Relaxed structures from a DFT study of interstitial H in amorphous Ga-Zn oxide (Ga:Zn = 1:1)

They can include metastable forms and reference structures, such as a clean host or a free molecule. Learned potentials proposed many of the starting structures, and made any amorphous part.

A periodic cell (Ga36HO90Zn36, charge -1), relaxed in r2SCAN:
163
Lattice="12.6413 0 0 0 12.6413 0 0 0 12.6413" pbc="T T T"
O 11.258 1.386 0.019
Zn 2.698 6.228 0.065
O 7.982 12.021 0.159
Ga 10.441 2.94 0.312
O 5.59 9.76 0.415
O 3.905 2.672 0.474
Zn 8.894 7.847 0.486
O 11.46 4.47 0.649
Ga 4.135 10.893 0.887
O 8.901 5.53 0.963
Ga 11.559 9.274 1.022
Zn 12.278 0.168 1.059
O 6.309 4.398 1.072
Zn 7.636 0.995 1.243
O 2.478 7.621 1.23
Zn 2.543 1.293 1.335
O 11.058 11.146 1.273
O 10.758 7.591 1.428
O 9.082 2.727 1.586
Zn 7.183 10.878 1.559
Ga 5.207 3.044 1.719
Zn 6.316 8.24 1.714
O 1.326 12.389 1.729
O 8.071 9.123 1.823
Ga 10.817 5.824 1.894
Ga 7.932 4.284 1.99
O 5.437 11.767 2.013
O 1.501 2.763 2.332
O 0.33 9.322 2.298
O 6.683 2.166 2.528
O 3.201 10.281 2.458
Ga 1.431 10.799 2.612
O 12.594 5.836 2.675
Zn 3.465 8.321 2.76
O 8.406 12.163 2.757
O 3.769 1.278 2.92
Ga 10.209 11.758 2.857
O 11.286 0.626 3.016
Zn 10.161 2.2 3.101
Ga 0.609 4.183 3.065
Zn 0.675 7.583 3.214
O 5.294 7.837 3.207
O 4.407 3.749 3.305
O 9.857 4.939 3.252
Zn 8.973 9.041 3.538
Ga 4.673 12.467 3.505
O 7.197 4.912 3.577
Ga 2.797 2.679 3.747
O 10.43 10.293 3.872
O 11.814 3.205 3.967
O 2.416 7.459 4.236
Ga 7.097 1.841 4.261
Zn 12.534 1.336 4.401
O 1.98 4.354 4.358
Zn 8.471 6.028 4.435
O 9.689 7.515 4.416
O 0.89 11.254 4.379
Zn 7.531 11.468 4.427
O 8.924 1.821 4.544
Ga 5.672 4.407 4.493
O 7.316 9.609 4.485
O 6.19 0.27 4.636
Ga 10.746 4.467 4.793
Ga 6.109 8.294 4.805
O 1.768 1.52 4.935
Ga 2.933 5.824 4.916
Zn 12.024 10.137 4.855
O 3.766 11.893 5.033
O 12.639 8.301 5.11
Ga 2.027 12.343 5.327
O 6.422 3.022 5.487
O 4.66 5.534 5.501
O 11.707 5.801 5.578
O 7.204 6.958 5.626
Ga 10.999 7.576 5.652
O 8.93 11.751 5.747
Ga 9.645 0.791 5.903
O 11.466 0.832 6.011
O 9.36 4.352 6.062
Zn 1.72 8.215 6.18
O 4.921 8.308 6.189
H 5.857 10.939 6.286
Zn 5.241 12.447 6.354
O 2.192 6.116 6.621
O 10.856 9.529 6.681
Zn 4.378 10.013 6.768
Zn 7.832 3.146 6.853
Zn 0.335 5.82 7.029
O 2.441 9.806 7.001
Ga 9.22 10.458 6.992
Zn 5.399 6.626 7.056
Ga 8.177 7.453 7.133
O 1.569 12.526 7.118
O 9.962 6.974 7.226
O 8.798 1.533 7.343
O 3.522 3.339 7.461
Ga 10.217 5.154 7.524
Zn 2.605 1.626 7.583
O 7.968 9.209 7.574
Zn 12.293 1.108 7.665
O 4.502 0.77 7.856
O 11.873 4.436 7.898
Ga 3.029 5.004 7.917
O 0.32 7.611 7.98
Ga 11.824 9.041 8.225
Ga 1.756 11.011 8.207
O 7.072 6.505 8.251
O 6.681 3.48 8.4
O 0.995 2.087 8.538
O 4.995 10.514 8.549
O 9.262 11.45 8.523
Zn 4.972 2.674 8.634
O 4.302 6.106 8.608
Ga 9.214 0.601 8.889
Zn 6.525 9.474 8.89
O 0.18 10.45 8.918
O 9.242 4.567 8.956
Ga 0.451 3.689 9.119
Ga 7.401 4.968 9.138
O 10.908 1.407 9.197
O 1.659 5.059 9.169
Ga 4.501 12.101 9.219
O 10.71 8.819 9.639
O 2.695 11.818 9.625
Zn 1.02 6.917 9.709
Zn 10.367 3.221 9.791
Zn 9.392 10.198 10.081
O 8.092 1.028 10.22
Ga 4.13 7.009 10.209
O 5.504 8.207 10.169
O 4.184 2.523 10.421
O 7.463 10.085 10.6
O 12.124 3.562 10.665
O 2.472 7.605 10.749
O 5.377 12.564 10.709
Zn 12.259 10.631 10.832
Zn 11.622 0.687 10.879
O 10.573 11.631 10.864
O 7.228 4.77 10.971
Zn 7.201 12.121 11.041
Zn 7.52 2.627 11.147
O 12.282 6.5 11.052
Ga 11.012 7.881 11.224
O 9.455 6.86 11.284
O 9.395 3.453 11.516
Zn 3.348 3.836 11.533
Ga 2.296 11.876 11.468
O 0.534 12.278 11.52
O 4.279 5.701 11.587
Ga 6.358 8.92 11.606
Ga 4.766 1.378 11.801
Ga 8.885 5.256 11.758
Ga 12.623 4.881 11.871
O 12.576 9.084 12.025
O 1.74 4.666 12.243
Zn 6.034 5.678 12.343
O 10.033 9.257 12.268
O 2.862 10.324 12.255
Zn 1.847 8.714 12.355
O 6.438 1.816 12.491
Zn 9.687 11.248 12.52
O 3.507 0.134 12.588
O 6.876 7.431 12.634

A periodic cell (Ga36HO90Zn36, charge -1), relaxed in HSE06:
163
Lattice="12.6413 0 0 0 12.6413 0 0 0 12.6413" pbc="T T T"
O 11.265 1.411 0.042
Zn 2.672 6.275 0.008
O 7.972 12.02 0.176
Ga 10.424 2.95 0.32
O 5.603 9.753 0.417
O 3.925 2.663 0.489
Zn 8.912 7.831 0.5
O 11.448 4.468 0.642
Ga 4.172 10.914 0.853
O 8.914 5.558 0.956
Ga 11.542 9.305 1.032
O 6.344 4.407 1.089
Zn 12.227 0.218 1.16
Zn 7.601 0.984 1.243
Zn 2.568 1.287 1.317
O 2.354 7.604 1.286
O 11.039 11.164 1.311
O 10.812 7.588 1.427
O 9.086 2.755 1.609
Zn 7.202 10.868 1.587
O 1.334 12.377 1.59
Ga 5.239 3.054 1.707
Zn 6.349 8.237 1.71
O 8.092 9.107 1.827
Ga 10.834 5.825 1.89
Ga 7.969 4.329 2.01
O 5.446 11.765 2.016
O 1.489 2.721 2.344
O 0.309 9.373 2.36
O 3.228 10.263 2.4
O 6.663 2.129 2.529
Ga 1.496 10.845 2.534
O 12.614 5.788 2.647
Zn 0.899 7.489 2.848
Zn 3.516 8.336 2.772
O 8.392 12.143 2.788
O 3.723 1.224 2.938
Ga 10.184 11.759 2.898
O 11.278 0.625 3.046
Zn 10.152 2.209 3.131
Ga 0.616 4.146 3.065
O 9.867 4.952 3.241
O 5.317 7.806 3.188
O 4.424 3.704 3.303
Ga 4.691 12.462 3.511
O 7.205 4.912 3.593
Zn 8.965 9.024 3.565
Ga 2.802 2.657 3.742
O 10.423 10.283 3.885
O 11.812 3.218 3.983
O 2.421 7.439 4.181
Ga 7.096 1.84 4.258
O 1.999 4.344 4.328
O 0.945 11.305 4.274
O 7.278 9.603 4.44
Zn 12.185 9.963 4.431
Zn 12.525 1.358 4.465
Ga 5.669 4.399 4.487
Zn 8.473 5.995 4.524
O 9.67 7.506 4.457
Zn 7.515 11.46 4.482
O 6.185 0.28 4.641
O 8.914 1.791 4.553
Ga 10.759 4.507 4.784
Ga 6.107 8.276 4.8
Ga 2.919 5.822 4.908
O 1.786 1.526 4.973
O 3.781 11.868 5.032
O 12.634 8.297 5.206
Ga 2.044 12.33 5.314
O 6.43 3.023 5.479
O 4.647 5.527 5.481
O 11.65 5.827 5.638
O 7.183 6.962 5.66
Ga 10.964 7.642 5.71
O 8.933 11.73 5.773
Ga 9.632 0.774 5.921
O 11.443 0.867 6.037
O 9.344 4.357 6.026
Zn 1.712 8.227 6.144
O 4.894 8.301 6.152
H 5.891 10.952 6.274
Zn 5.247 12.458 6.359
O 2.167 6.121 6.6
O 10.761 9.424 6.76
Zn 4.372 10.001 6.756
Zn 7.82 3.126 6.868
Zn 5.38 6.628 7.044
O 2.44 9.798 6.997
Ga 9.213 10.435 7.019
Zn 0.306 5.862 7.056
O 1.564 12.51 7.094
Ga 8.147 7.454 7.178
O 9.908 6.946 7.265
O 8.786 1.514 7.356
Zn 2.578 1.657 7.499
O 3.505 3.374 7.459
Ga 10.208 5.142 7.495
O 7.924 9.211 7.585
Zn 12.276 1.093 7.696
O 4.476 0.79 7.837
O 11.856 4.432 7.907
Ga 3.003 5.033 7.909
O 0.301 7.593 8.059
Ga 11.814 9.029 8.239
Ga 1.748 11.007 8.189
O 7.034 6.495 8.274
O 6.659 3.478 8.407
O 0.995 2.101 8.505
O 5.009 10.558 8.509
O 9.258 11.446 8.535
Zn 4.938 2.685 8.63
O 4.256 6.152 8.602
Ga 9.219 0.592 8.903
O 9.224 4.529 8.916
Zn 6.511 9.511 8.911
O 0.174 10.448 8.892
Ga 0.45 3.69 9.104
Ga 7.401 4.956 9.132
O 10.905 1.4 9.216
O 1.646 5.065 9.166
Ga 4.488 12.125 9.196
O 2.705 11.787 9.61
O 10.751 8.85 9.704
Zn 10.379 3.232 9.785
Zn 1.013 6.906 9.754
Zn 9.396 10.201 10.09
O 8.108 1.028 10.233
Ga 4.139 7.014 10.219
O 5.473 8.245 10.186
O 4.181 2.549 10.434
O 7.467 10.088 10.616
O 12.136 3.573 10.655
O 5.389 12.597 10.666
O 2.478 7.566 10.824
Zn 12.245 10.636 10.804
Zn 11.624 0.686 10.91
O 10.555 11.639 10.887
O 7.245 4.777 10.968
Zn 7.535 2.631 11.143
O 12.305 6.517 11.13
Zn 7.199 12.131 11.05
O 9.476 6.86 11.284
Ga 11.024 7.885 11.265
O 0.552 12.273 11.428
O 9.402 3.466 11.516
Ga 2.301 11.877 11.451
Zn 3.349 3.843 11.569
O 4.291 5.72 11.608
Ga 6.37 8.919 11.61
Ga 4.775 1.387 11.78
Ga 8.894 5.265 11.755
Ga 12.625 4.865 11.883
O 12.578 9.122 12.063
O 2.884 10.331 12.241
O 1.737 4.668 12.269
Zn 6.054 5.671 12.344
O 10.04 9.259 12.307
Zn 1.838 8.756 12.353
O 6.438 1.83 12.48
Zn 9.687 11.257 12.541
O 3.541 0.122 12.556
O 6.887 7.43 12.621

A periodic cell (Ga36HO90Zn36, charge -1), relaxed in r2SCAN:
163
Lattice="12.6413 0 0 0 12.6413 0 0 0 12.6413" pbc="T T T"
O 11.273 1.473 0.024
O 7.879 11.886 0.116
O 5.635 9.893 0.33
Ga 10.453 3.023 0.369
O 3.938 2.704 0.555
O 11.448 4.583 0.643
Zn 8.762 7.832 0.777
Ga 4.248 11.074 0.807
O 8.895 5.784 0.927
Ga 11.547 9.356 1.135
Zn 12.179 0.269 1.16
O 6.433 4.491 1.159
O 2.21 7.62 1.216
O 11.002 11.212 1.215
Zn 7.175 0.651 1.32
Zn 2.642 1.325 1.39
O 1.318 12.496 1.478
Zn 5.965 8.14 1.608
Zn 7.2 10.685 1.556
O 9.132 2.944 1.654
Ga 5.338 3.101 1.702
O 10.835 7.707 1.696
Ga 10.968 5.916 1.96
O 5.632 11.939 1.975
Ga 8.096 4.515 2.106
O 7.755 8.903 2.177
Zn 3.82 7.633 2.348
O 0.461 9.512 2.347
O 1.52 2.676 2.517
O 3.418 10.812 2.532
Ga 1.587 11.021 2.499
O 6.651 2.069 2.551
O 0.084 5.828 2.698
O 8.418 12.006 2.721
Zn 0.991 7.584 2.943
Ga 10.232 11.736 2.899
O 11.292 0.632 3.065
O 3.689 1.091 3.106
Zn 10.113 2.175 3.089
Ga 0.697 4.185 3.166
O 9.86 5.058 3.201
O 4.47 3.703 3.337
Ga 4.546 12.147 3.505
Zn 9.055 8.96 3.606
O 7.223 5.003 3.697
O 10.579 10.132 3.651
Ga 2.903 2.636 3.842
O 11.812 3.265 3.938
O 2.717 7.308 3.905
H 4.83 9.161 3.865
O 0.958 11.464 4.247
Ga 7.034 1.782 4.284
Zn 12.326 9.972 4.356
Zn 12.589 1.456 4.454
O 8.872 1.856 4.527
O 2.067 4.32 4.47
Ga 5.686 4.425 4.549
O 9.681 7.46 4.545
O 5.322 9.659 4.536
Zn 7.746 11.588 4.481
Ga 10.734 4.534 4.74
O 6.218 0.135 4.754
Zn 8.434 6.029 4.751
Ga 3.002 5.842 4.932
O 0.123 8.254 5.07
O 1.901 1.586 5.219
O 7.995 9.818 5.242
O 3.783 11.825 5.282
O 6.359 2.972 5.503
O 4.769 5.694 5.514
O 9.404 11.876 5.511
Ga 2.014 12.336 5.458
O 11.714 5.822 5.573
Ga 6.574 8.733 5.576
Ga 11.059 7.627 5.69
Ga 9.751 0.964 5.911
O 9.315 4.419 5.992
O 7.3 7.073 5.982
O 11.535 1.236 6.066
Zn 5.228 0.123 6.405
Zn 4.209 10.074 6.396
Zn 1.506 8.214 6.459
O 2.161 6.275 6.564
O 10.834 9.373 6.661
Ga 9.238 10.434 6.717
Zn 7.766 3.154 6.892
Zn 0.315 5.759 7.028
O 5.429 8.639 7.029
O 2.438 9.753 7.052
Zn 2.498 1.999 7.176
Zn 5.549 6.628 7.197
O 1.318 12.393 7.163
O 8.745 1.554 7.321
O 3.514 3.638 7.349
O 10.054 6.891 7.386
Ga 10.202 5.062 7.529
Ga 8.337 7.47 7.596
Zn 12.386 1.036 7.749
O 4.256 1.07 7.777
O 5.333 11.229 7.783
O 11.863 4.363 7.859
Ga 2.981 5.229 7.934
O 8.169 9.252 7.881
O 0.24 7.58 8.003
O 9.37 11.529 8.246
O 6.524 3.614 8.314
Ga 11.714 9.005 8.254
Ga 1.715 10.957 8.255
O 1.109 2.153 8.491
Zn 4.809 2.854 8.627
O 4.258 6.285 8.638
O 7.114 6.53 8.562
Zn 6.27 9.616 8.631
Ga 9.247 0.608 8.842
O 9.166 4.324 8.847
O 0.192 10.302 8.958
Ga 4.46 12.309 9.022
Ga 0.464 3.697 9.103
O 1.568 5.174 9.12
O 10.952 1.384 9.201
Ga 7.406 4.884 9.238
O 2.842 11.604 9.607
O 10.667 8.92 9.73
Zn 9.215 10.242 9.734
Zn 10.383 3.181 9.834
Zn 0.926 6.985 9.761
O 5.249 8.584 10.114
O 8.17 1.053 10.224
Ga 4.106 7.176 10.235
O 7.346 10.222 10.395
O 5.391 0.09 10.496
O 4.149 2.672 10.453
O 12.131 3.635 10.643
O 2.401 7.655 10.808
Zn 12.139 10.613 10.789
O 10.436 11.598 10.8
Zn 11.539 0.632 10.928
O 9.506 6.689 10.896
Zn 7.178 12.167 10.968
O 7.211 4.702 11.061
O 12.286 6.63 11.188
Zn 7.635 2.579 11.305
Ga 10.846 7.891 11.274
O 0.548 12.255 11.257
Ga 2.291 11.865 11.443
Ga 6.365 9.052 11.482
O 9.422 3.496 11.554
Zn 3.348 3.915 11.634
O 4.298 5.844 11.601
Ga 4.764 1.444 11.714
Ga 8.874 5.308 11.767
Ga 12.599 4.945 11.861
O 12.452 9.182 12.112
O 1.715 4.701 12.249
Zn 6.052 5.746 12.393
Zn 1.709 8.831 12.367
O 9.862 9.111 12.436
O 2.805 10.381 12.398
Zn 9.598 11.131 12.446
O 3.591 0.147 12.503
O 6.393 1.808 12.514
Zn 2.596 6.356 12.538
O 6.887 7.557 12.488

A periodic cell (Ga36HO90Zn36, charge -1), relaxed in HSE06:
163
Lattice="12.6413 0 0 0 12.6413 0 0 0 12.6413" pbc="T T T"
O 11.288 1.492 0.029
O 7.887 11.88 0.122
O 5.634 9.899 0.329
Ga 10.454 3.031 0.368
O 3.95 2.7 0.562
O 11.443 4.593 0.63
Zn 8.771 7.834 0.772
Ga 4.248 11.074 0.805
O 8.891 5.784 0.922
Ga 11.561 9.353 1.118
Zn 12.166 0.283 1.186
O 6.433 4.489 1.159
O 2.222 7.61 1.195
O 11.005 11.205 1.225
Zn 7.153 0.643 1.318
Zn 2.641 1.323 1.391
O 1.31 12.498 1.47
Zn 5.991 8.139 1.62
Zn 7.2 10.685 1.556
O 9.146 2.961 1.661
Ga 5.338 3.108 1.711
O 10.862 7.703 1.683
Ga 10.979 5.917 1.957
O 5.627 11.935 1.98
Ga 8.096 4.522 2.099
O 7.776 8.906 2.176
Zn 3.822 7.618 2.347
O 0.468 9.514 2.34
O 6.649 2.072 2.55
O 1.526 2.688 2.514
O 3.413 10.829 2.522
Ga 1.586 11.03 2.494
O 0.089 5.815 2.693
O 8.418 11.997 2.728
Zn 1.006 7.572 2.902
Ga 10.227 11.736 2.896
O 11.275 0.636 3.068
O 3.686 1.096 3.106
Zn 10.1 2.183 3.107
Ga 0.701 4.182 3.176
O 9.873 5.067 3.196
O 4.474 3.7 3.342
Ga 4.536 12.154 3.499
Zn 9.063 8.974 3.624
O 7.223 5.017 3.684
O 10.579 10.155 3.677
Ga 2.9 2.637 3.836
O 11.815 3.276 3.95
O 2.708 7.287 3.894
H 4.84 9.14 3.872
O 0.968 11.467 4.24
Ga 7.027 1.785 4.281
Zn 12.337 9.971 4.34
Zn 12.576 1.465 4.472
O 8.861 1.841 4.534
O 2.074 4.315 4.467
Ga 5.691 4.435 4.54
O 9.682 7.461 4.546
Zn 7.744 11.596 4.49
O 5.312 9.635 4.553
Ga 10.747 4.56 4.736
O 6.214 0.145 4.756
Zn 8.436 6.028 4.755
Ga 2.998 5.839 4.934
O 0.109 8.275 5.097
O 1.901 1.583 5.213
O 7.987 9.82 5.246
O 3.782 11.825 5.272
O 6.374 2.99 5.492
O 4.763 5.689 5.509
O 9.378 11.877 5.543
Ga 2.017 12.338 5.452
O 11.718 5.839 5.578
Ga 6.576 8.735 5.59
Ga 11.053 7.636 5.695
Ga 9.741 0.96 5.92
O 9.326 4.426 5.977
O 7.298 7.077 5.979
O 11.523 1.218 6.071
Zn 5.22 0.106 6.405
Zn 4.205 10.062 6.401
Zn 1.498 8.215 6.467
O 2.159 6.273 6.56
O 10.811 9.365 6.681
Ga 9.226 10.431 6.73
Zn 7.753 3.136 6.906
Zn 0.303 5.775 7.045
O 5.433 8.636 7.036
O 2.437 9.751 7.058
Zn 2.499 2 7.178
Zn 5.543 6.631 7.198
O 1.325 12.389 7.155
O 8.752 1.553 7.333
O 3.509 3.64 7.368
O 10.04 6.884 7.382
Ga 10.193 5.06 7.518
Ga 8.33 7.467 7.59
Zn 12.38 1.028 7.752
O 4.257 1.066 7.778
O 5.324 11.226 7.784
O 11.849 4.363 7.852
Ga 2.974 5.234 7.928
O 8.155 9.245 7.877
O 0.236 7.59 8.013
O 6.526 3.601 8.335
Ga 11.71 9.011 8.255
Ga 1.716 10.959 8.25
O 9.355 11.522 8.26
O 1.096 2.163 8.474
O 7.115 6.514 8.547
Zn 4.804 2.851 8.636
O 4.246 6.286 8.636
Zn 6.267 9.613 8.639
Ga 9.248 0.6 8.849
O 9.162 4.323 8.837
O 0.188 10.309 8.943
Ga 4.459 12.309 9.019
Ga 0.452 3.7 9.088
O 1.546 5.179 9.09
O 10.946 1.378 9.21
Ga 7.409 4.881 9.237
O 2.844 11.602 9.599
O 10.672 8.919 9.733
Zn 9.218 10.238 9.744
Zn 10.38 3.183 9.828
Zn 0.927 6.985 9.765
O 5.253 8.575 10.123
O 8.167 1.044 10.221
Ga 4.112 7.171 10.232
O 7.348 10.215 10.407
O 5.384 0.081 10.494
O 4.144 2.661 10.462
O 12.127 3.648 10.627
O 2.411 7.65 10.802
Zn 12.146 10.619 10.781
O 10.442 11.598 10.809
Zn 11.547 0.632 10.94
O 9.519 6.681 10.906
Zn 7.173 12.165 10.976
O 7.224 4.707 11.057
O 12.291 6.635 11.194
O 0.564 12.258 11.229
Zn 7.639 2.57 11.301
Ga 10.851 7.888 11.27
Ga 2.299 11.868 11.434
Ga 6.361 9.054 11.489
O 9.423 3.495 11.555
O 4.305 5.842 11.595
Ga 4.766 1.437 11.712
Zn 3.358 3.906 11.653
Ga 8.88 5.304 11.769
Ga 12.595 4.945 11.851
O 12.47 9.192 12.106
O 1.709 4.697 12.227
Zn 6.06 5.747 12.386
Zn 1.726 8.837 12.361
O 9.884 9.104 12.436
O 2.814 10.39 12.388
O 3.592 0.147 12.498
O 6.395 1.794 12.502
Zn 2.589 6.35 12.508
O 6.89 7.563 12.487
Zn 9.609 11.13 12.453

A periodic cell (Ga36HO90Zn36, charge -1), relaxed in r2SCAN:
163
Lattice="12.6413 0 0 0 12.6413 0 0 0 12.6413" pbc="T T T"
O 11.259 1.383 0.037
O 7.946 12.005 0.119
Zn 2.545 6.202 0.205
Ga 10.388 2.914 0.335
O 5.656 9.865 0.354
Zn 8.842 7.827 0.452
O 3.901 2.604 0.591
O 11.39 4.456 0.643
Ga 4.183 10.922 0.874
O 8.869 5.613 0.951
Ga 11.513 9.297 1.037
Zn 12.222 0.258 1.207
Zn 7.606 0.975 1.25
O 6.369 4.41 1.193
O 11.036 11.174 1.276
Zn 2.602 1.231 1.38
O 2.281 7.608 1.388
O 10.773 7.606 1.468
O 1.331 12.376 1.543
O 9.04 2.736 1.624
Zn 6.3 8.267 1.643
Zn 7.193 10.861 1.552
Ga 5.256 3.049 1.764
O 8.075 9.101 1.779
Ga 10.814 5.83 1.89
Ga 8.027 4.4 2.115
O 5.466 11.76 2.077
O 0.289 9.406 2.36
O 1.397 2.612 2.538
O 3.245 10.314 2.461
Ga 1.49 10.852 2.518
O 6.589 2.021 2.579
O 12.587 5.775 2.67
O 8.439 12.22 2.717
Zn 3.493 8.344 2.798
Ga 10.212 11.75 2.882
Zn 0.801 7.52 3.02
O 11.309 0.624 3.068
O 3.638 1.112 3.077
Zn 10.137 2.173 3.12
Ga 0.565 4.138 3.163
O 9.772 4.938 3.194
O 5.317 7.88 3.159
O 4.403 3.666 3.387
Zn 8.932 8.998 3.508
Ga 4.67 12.353 3.592
O 7.165 4.903 3.714
Ga 2.802 2.624 3.838
O 10.41 10.25 3.855
O 11.727 3.227 4.04
O 2.437 7.438 4.242
Ga 7.051 1.827 4.311
O 0.948 11.331 4.275
O 1.981 4.332 4.412
O 7.31 9.704 4.359
Zn 7.631 11.525 4.402
Zn 12.567 1.402 4.486
O 9.563 7.495 4.489
Zn 12.173 9.995 4.461
O 8.885 1.867 4.567
Ga 5.614 4.403 4.599
Zn 8.21 6.172 4.623
O 6.199 0.208 4.759
Ga 10.582 4.501 4.787
Ga 5.871 8.657 4.816
Ga 2.92 5.816 4.966
O 12.614 8.21 5.014
O 1.861 1.524 5.205
O 3.815 11.81 5.186
Ga 2.044 12.25 5.42
O 6.346 2.976 5.555
O 4.664 5.642 5.561
O 11.599 5.793 5.576
Ga 10.949 7.603 5.659
O 9.042 11.82 5.695
O 6.964 7.212 5.761
Ga 9.676 0.885 5.928
O 11.484 0.919 6.041
O 9.229 4.406 6.089
Zn 1.606 8.171 6.136
Zn 5.202 0.016 6.411
Zn 4.362 9.651 6.417
O 2.136 6.157 6.642
O 10.948 9.461 6.659
Zn 7.764 3.141 6.925
Ga 9.427 10.517 6.898
Zn 0.269 5.778 6.984
O 2.494 9.651 6.979
O 1.384 12.313 7.143
Zn 2.521 1.908 7.186
Zn 5.462 6.655 7.194
O 9.908 6.987 7.248
Ga 8.135 7.548 7.198
O 8.797 1.562 7.377
O 3.542 3.546 7.366
Ga 10.154 5.173 7.543
O 8.141 9.335 7.467
Zn 12.39 0.92 7.708
O 4.262 1.021 7.794
O 5.409 11.246 7.769
O 11.815 4.441 7.907
O 5.296 8.539 7.856
Ga 2.976 5.118 7.984
O 0.255 7.521 7.998
Ga 11.801 8.97 8.247
Ga 1.791 10.842 8.198
O 7.154 6.474 8.325
O 1.043 2.127 8.383
O 6.622 3.46 8.482
Zn 6.623 9.926 8.504
O 9.403 11.479 8.463
Zn 4.824 2.801 8.669
O 4.288 6.074 8.785
H 4.969 8.451 8.792
Ga 9.28 0.607 8.895
O 9.23 4.505 8.981
O 0.261 10.264 8.981
Ga 4.494 12.268 9.023
Ga 0.424 3.651 9.072
O 10.981 1.378 9.202
Ga 7.405 4.931 9.197
O 1.608 5.042 9.221
O 2.897 11.506 9.567
Zn 0.897 6.863 9.74
O 10.664 8.808 9.652
Zn 10.389 3.187 9.793
Zn 9.372 10.226 10.023
O 8.16 1.01 10.237
Ga 3.981 6.9 10.419
O 4.985 8.393 10.372
O 7.348 10.106 10.384
O 5.39 0.012 10.532
O 4.126 2.58 10.496
O 12.152 3.501 10.655
Zn 12.283 10.614 10.833
Zn 11.676 0.667 10.906
O 2.286 7.409 10.95
O 10.595 11.613 10.87
O 7.199 4.747 11.029
Zn 7.172 12.133 11
Zn 7.526 2.607 11.128
O 12.178 6.451 11.092
Ga 10.954 7.879 11.241
O 9.395 6.86 11.265
O 0.655 12.269 11.268
Ga 2.383 11.785 11.395
O 9.389 3.442 11.519
Ga 6.263 8.969 11.482
Zn 3.279 3.809 11.677
Ga 4.777 1.37 11.773
Ga 8.877 5.243 11.763
O 4.213 5.656 11.822
Ga 12.577 4.829 11.877
O 12.53 9.079 12.064
O 9.989 9.257 12.28
O 2.833 10.277 12.328
O 1.659 4.593 12.394
Zn 6.04 5.667 12.43
Zn 1.784 8.7 12.405
O 3.604 0.053 12.541
O 6.43 1.818 12.481
O 6.806 7.48 12.525
Zn 9.671 11.258 12.506
